Relaxed structures: I23 Bi12SiO20(110) on I-42d SiO2(100)

1 cell of Bi12SiO20(110) on 2 of SiO2(100), with [1-1-1] along [011]; the film is strained by +2.5% and −3.0% in the plane and +0.0% along its normal. The learned potential PET-MAD placed the film on the substrate, for up to three pairs of terminations. DFT then relaxed up to 6 Å on each side of the interface, with the rest of the substrate held and the rest of the film rigid, and the same atoms of each slab alone.

The strained slab of I23 Bi12SiO20(110) alone (36 Bi, 60 O and 3 Si atoms), relaxed in r2SCAN+rVV10:
99
Lattice="4.8856 7.2981 0 -4.8856 7.2981 0 0 0 34.56" pbc="T T F"
Bi 1.105 9.98 6.815
O 3.229 9.223 7.153
O 0.751 8.042 7.375
O -1.879 5.881 7.567
O 3.37 6.045 7.685
Bi -0.882 3.85 7.994
Bi 2.478 4.101 8.038
O -0.512 10.61 8.159
O 2 10.892 8.632
Bi -1.097 7.421 8.723
Bi 2.615 7.664 8.669
O -3.116 9.185 8.86
Bi 0.874 12.799 9.085
O 0.562 6.066 9.25
O -0.286 3.08 10.031
O -0.158 0.38 10.058
Si 0.747 1.748 10.108
O 2.614 4.545 10.118
O -2.252 6.123 10.23
O 0.547 11.844 11.002
Bi 0.801 5.387 11.204
Bi -1.089 10.401 11.287
O -3.342 9.07 11.542
Bi 2.405 10.232 11.496
O 1.99 7.102 11.749
O -0.597 7.28 12.031
Bi -2.522 6.565 12.314
Bi 3.873 6.833 12.567
O -1.714 4.489 12.678
O 0.793 9.895 12.92
O -1.816 11.592 12.866
O 3.612 9.006 12.957
Bi 0.558 2.721 13.662
Bi 0.556 7.99 13.768
O -4.113 8.126 14.522
O -1.275 9.022 14.486
O 3.041 6.466 14.572
O -1.704 6.244 14.773
Bi -0.993 11.176 14.88
Bi -2.511 4.197 15.105
O -0.615 3.417 15.42
O 1.977 3.634 15.639
O 1.617 9.011 15.926
Bi -2.427 7.811 15.972
Bi 3.794 7.634 16.141
Bi 0.819 5.393 16.237
O 0.557 13.467 16.403
O -2.269 4.602 17.274
O 2.611 6.133 17.286
O -0.298 7.683 17.262
Si 0.68 9.01 17.277
O -0.213 10.396 17.291
O 0.571 4.54 18.141
Bi 0.801 12.638 18.313
Bi -1.099 3.114 18.409
O 1.611 8.944 18.635
Bi -2.425 10.217 18.604
O -2.912 7.109 18.911
O 4.267 7.317 19.126
Bi 2.364 6.565 19.434
Bi -1.013 6.833 19.687
O -1.714 11.787 19.798
O 0.793 2.597 20.04
O -1.816 4.294 19.986
O -1.273 9.006 20.077
Bi 0.558 10.019 20.783
Bi -4.329 7.99 20.888
O 0.773 8.126 21.642
O 3.611 9.022 21.606
O -1.844 6.466 21.693
O 3.182 6.244 21.893
Bi -0.993 3.878 22
Bi 2.375 4.197 22.225
O -0.591 10.749 22.508
O 1.998 10.926 22.806
O -3.339 8.916 23.004
Bi 2.393 7.801 23.076
Bi -1.11 7.644 23.281
Bi 0.806 12.638 23.351
O 0.544 6.185 23.546
O 2.641 4.609 24.332
Si 0.74 1.689 24.433
O -0.143 3.071 24.441
O -2.275 6.191 24.447
O 4.576 7.67 24.53
O 0.571 11.939 25.303
Bi 0.871 5.225 25.457
O -3.133 8.871 25.689
Bi -1.107 10.596 25.843
O 1.986 7.128 25.937
Bi 2.59 10.382 25.908
O -0.52 7.445 26.391
Bi -2.417 6.648 26.532
Bi 3.999 6.875 26.575
O -1.545 4.704 26.901
O 3.016 4.848 27.008
O 0.767 9.988 27.18
O 3.222 8.786 27.413
Bi 1.095 8.042 27.754
